Relaxed point defects in TiO2 (Pbca)

Each is one defect in a periodic cell, named by the atoms that it adds and removes. Nearby atoms may have rearranged, and its site needn't be the most stable one. Unless it was free, the lattice is the bulk crystal's, which may come from another functional.

One interstitial Ag atom (AgO64Ti32, charge +3), loosely relaxed in r2SCAN:
97
Lattice="0 9.8937 0 -9.3422 4.9468 0 0 4.9468 9.5976" pbc="T T T"
O -4.98 3.664 0.018
O -4.434 6.233 0.014
O -4.889 8.591 0.043
O -9.08 11.06 0.021
O -2.745 4.286 0.715
O -1.967 6.814 0.691
O -2.689 9.283 0.65
O -1.963 1.866 0.833
Ti -8.19 7.617 1.124
Ti -1.002 9.854 1.131
Ti -3.809 2.715 1.207
Ti -5.78 5.165 1.178
Ti -1.089 5.179 1.166
Ti -3.612 7.593 1.228
Ti -5.677 10.07 1.181
Ti -8.211 12.519 1.17
O -6.616 6.83 1.734
O -7.34 9.284 1.702
O -6.615 11.739 1.745
O -7.396 14.226 1.695
O -0.209 3.654 2.325
O -9.054 6.17 2.312
O -0.224 8.536 2.342
O -4.452 6.121 2.389
O -4.905 8.716 2.439
O -4.424 11.059 2.388
O -9.121 11.162 2.389
O -4.981 13.691 2.422
Ti -1.385 2.193 2.542
O -2.857 3.1 3.07
O -1.975 5.537 3.064
O -2.727 7.999 3.062
O -1.952 10.387 3.077
Ti -8.146 9.798 3.46
Ti -8.272 14.705 3.531
Ti -3.648 4.817 3.594
Ti -5.748 7.243 3.604
Ti -1.078 7.202 3.59
Ti -3.586 9.654 3.636
Ti -5.746 12.187 3.601
O -7.361 8.037 4.138
O -6.62 10.508 4.15
O -7.324 13.026 4.096
O -6.695 15.491 4.158
O -0.193 8.834 4.731
O -4.434 6.239 4.786
O -4.921 8.593 4.846
O -9.338 9.163 4.811
O -4.476 11.211 4.8
O -9.054 11.325 4.793
O -4.896 13.598 4.839
O -9.207 16.174 4.876
Ag -1.23 12.69 5.015
O -1.988 6.759 5.449
O -2.577 4.192 5.477
O -2.676 9.149 5.469
O -2.298 11.394 5.829
Ti -3.635 7.611 6.042
Ti -8.084 7.65 5.997
Ti -5.694 10.074 6.016
Ti -8.168 12.603 5.953
Ti -5.72 15.015 5.999
Ti -0.957 5.373 6.08
Ti -1.014 9.962 6.06
Ti -3.815 12.535 6.13
O -6.571 11.798 6.523
O -7.354 14.287 6.529
O -7.3 9.312 6.589
O -6.562 16.73 6.56
O -0.206 8.557 7.15
O -0.191 13.5 7.145
O -4.393 6.067 7.183
O -4.856 8.69 7.239
O -4.447 11.033 7.248
O -9.018 11.211 7.214
O -9.088 16.097 7.225
O -4.931 13.655 7.268
O -1.907 5.57 7.903
O -2.677 7.984 7.919
O -2.704 12.966 7.894
O -1.914 10.414 8.031
Ti -1.007 7.251 8.415
Ti -8.247 9.654 8.375
Ti -5.747 12.144 8.44
Ti -1.053 12.123 8.393
Ti -3.529 14.62 8.42
Ti -8.248 14.671 8.389
Ti -5.725 17.09 8.39
Ti -3.546 9.653 8.471
O -7.384 12.958 8.932
O -6.616 15.431 8.932
O -7.355 17.891 8.923
O -6.655 10.51 8.951
O -0.211 13.574 9.525
O -0.24 8.716 9.551
O -9.153 11.011 9.569
O -4.417 16.151 9.578

One interstitial Ag atom (AgO64Ti32, charge -1), loosely relaxed in r2SCAN:
97
Lattice="0 9.8937 0 -9.3422 4.9468 0 0 4.9468 9.5976" pbc="T T T"
O -0.294 3.711 0.005
O -9.243 6.07 0.033
O -4.453 6.253 0.018
O -4.956 8.604 0.049
O -9.087 11.048 0.05
O -2.194 1.87 0.491
O -2.786 4.323 0.713
O -1.974 6.853 0.736
O -2.77 9.294 0.666
Ti -3.869 2.715 1.198
Ti -5.774 5.198 1.212
Ti -1.091 5.207 1.169
Ti -3.625 7.621 1.222
Ti -8.154 7.674 1.168
Ti -1.051 9.821 1.208
Ti -5.707 10.085 1.211
Ti -8.218 12.537 1.184
O -6.605 11.781 1.737
O -7.389 14.243 1.665
O -6.536 6.84 1.771
O -7.283 9.318 1.757
Ti -1.236 2.294 1.993
O -0.129 3.802 2.34
O -4.377 6.126 2.407
O -8.982 6.222 2.388
O -0.178 8.545 2.389
O -4.456 11.085 2.411
O -9.081 11.199 2.419
O -5.001 13.711 2.448
O -4.855 8.738 2.451
O -2.78 3.136 2.855
O -1.986 10.497 2.864
O -1.943 5.547 3.108
O -2.666 8.048 3.091
Ti -3.609 4.766 3.603
Ti -5.708 7.235 3.618
Ti -1.042 7.198 3.62
Ti -8.222 9.731 3.597
Ti -3.538 9.712 3.616
Ti -8.285 14.719 3.588
Ti -5.721 12.181 3.661
O -7.313 8.04 4.149
O -7.33 13.001 4.139
O -6.594 15.454 4.123
O -6.572 10.522 4.18
Ag -1.532 12.186 4.402
O -4.391 6.259 4.794
O -4.85 8.619 4.839
O -0.22 8.724 4.762
O -9.05 11.149 4.806
O -4.318 11.23 4.835
O -4.855 13.563 4.841
O -0.051 3.924 4.855
O -9.01 15.955 4.952
O -2.632 4.273 5.5
O -1.931 6.811 5.48
O -2.624 9.325 5.456
Ti -1.02 5.173 6.008
Ti -8.259 7.624 5.976
Ti -3.56 7.646 6.016
Ti -5.706 10.072 6.018
Ti -8.198 12.572 5.963
Ti -5.733 15.049 5.973
Ti -0.957 10 6.106
Ti -3.625 12.585 6.199
O -1.95 11.676 6.363
O -6.586 11.775 6.538
O -7.351 14.234 6.527
O -6.606 16.717 6.51
O -7.314 9.292 6.583
O -4.421 6.111 7.167
O -0.197 8.559 7.181
O -4.874 8.692 7.217
O -9.059 11.174 7.217
O -0.229 13.524 7.168
O -4.437 11.034 7.261
O -4.925 13.672 7.251
O -9.026 16.102 7.289
O -1.959 5.528 7.839
O -2.695 8.011 7.824
O -2.806 13.009 8.049
O -1.877 10.341 8.214
Ti -1.131 12.114 8.337
Ti -5.781 17.114 8.329
Ti -1.062 7.168 8.372
Ti -8.295 9.667 8.395
Ti -5.748 12.151 8.422
Ti -8.269 14.651 8.422
Ti -3.611 14.685 8.447
Ti -3.569 9.649 8.485
O -7.391 12.968 8.94
O -6.659 15.438 8.908
O -7.379 17.904 8.906
O -6.694 10.54 8.962
O -0.241 13.547 9.525
O -5.007 8.633 9.591
O -4.522 16.16 9.559

One interstitial Ag atom (AgO64Ti32, charge +2, atomic moments summing to 0.9 μB), loosely relaxed in r2SCAN:
97
Lattice="0 9.8937 0 -9.3422 4.9468 0 0 4.9468 9.5976" pbc="T T T"
O -5.005 3.674 0.013
O -4.442 6.241 0.033
O -4.917 8.605 0.057
O -2.004 1.848 0.741
O -2.773 4.264 0.745
O -1.978 6.837 0.737
O -2.714 9.311 0.684
Ti -1.1 5.2 1.12
Ti -8.159 7.648 1.112
Ti -1.002 9.836 1.102
Ti -3.859 2.721 1.212
Ti -5.791 5.173 1.191
Ti -3.62 7.614 1.238
Ti -5.699 10.079 1.194
Ti -8.218 12.516 1.153
O -6.603 6.839 1.721
O -7.342 9.295 1.697
O -6.624 11.75 1.742
O -7.406 14.235 1.676
O -0.211 3.698 2.314
O -9.063 6.197 2.286
O -0.221 8.55 2.326
Ti -1.37 2.234 2.393
O -4.438 6.127 2.397
O -4.902 8.733 2.449
O -4.444 11.078 2.404
O -9.124 11.162 2.364
O -4.999 13.694 2.439
O -2.85 3.098 3.035
O -1.972 5.528 3.095
O -2.717 8.022 3.08
O -1.952 10.452 3.062
Ti -8.164 9.81 3.514
Ti -8.275 14.703 3.548
Ti -3.646 4.82 3.613
Ti -1.072 7.203 3.574
Ti -5.73 7.253 3.612
Ti -3.562 9.687 3.641
Ti -5.707 12.191 3.65
O -7.335 8.035 4.098
O -7.323 13.02 4.097
O -6.649 15.471 4.122
O -6.578 10.515 4.165
O -0.211 8.769 4.704
O -9.05 11.268 4.747
O -4.414 6.252 4.794
O -4.348 11.224 4.838
Ag -1.356 12.57 4.793
O -4.886 8.606 4.854
O -9.253 9.057 4.864
O -4.884 13.582 4.851
O -9.125 16.055 4.858
O -2.62 4.24 5.516
O -1.953 6.792 5.46
O -2.652 9.246 5.467
Ti -8.17 12.578 5.928
Ti -0.971 5.293 6.024
Ti -8.182 7.627 5.959
Ti -3.589 7.633 6.038
Ti -0.97 9.953 6.045
Ti -5.691 10.066 6.031
Ti -5.733 15.034 5.985
Ti -3.744 12.556 6.203
O -2.093 11.53 6.318
O -6.573 11.785 6.515
O -7.356 14.259 6.505
O -6.589 16.727 6.526
O -7.287 9.29 6.596
O -0.2 8.546 7.133
O -0.219 13.488 7.126
O -4.41 6.089 7.175
O -4.852 8.683 7.237
O -9.036 11.182 7.174
O -9.055 16.074 7.218
O -4.453 11.026 7.28
O -4.943 13.666 7.269
O -1.924 5.556 7.883
O -2.68 7.985 7.892
O -2.783 13.004 8.019
O -1.887 10.345 8.224
Ti -1.114 12.104 8.315
Ti -1.01 7.212 8.38
Ti -8.252 9.646 8.353
Ti -5.739 12.144 8.444
Ti -8.257 14.668 8.379
Ti -3.573 14.668 8.438
Ti -5.755 17.094 8.353
Ti -3.569 9.638 8.498
O -6.661 10.514 8.945
O -7.385 12.955 8.923
O -6.63 15.43 8.913
O -7.369 17.891 8.915
O -0.239 8.697 9.541
O -9.158 10.998 9.541
O -0.243 13.557 9.489
O -9.09 16.019 9.594
O -4.453 16.162 9.577
